Relaxed crystal structures

Ca3Cd (P42/n), relaxed in PBEsol:
{"group": "P4_2/n", "origin": 2, "cell": {"a": 13.016, "c": 6.453}, "sites": [["Ca", "8g", 0.0299, 0.5759, 0.2401], ["Ca", "8g", 0.1131, 0.2178, 0.0232], ["Ca", "8g", 0.1371, 0.6673, 0.7323], ["Cd", "8g", 0.0442, 0.2052, 0.5256]]}
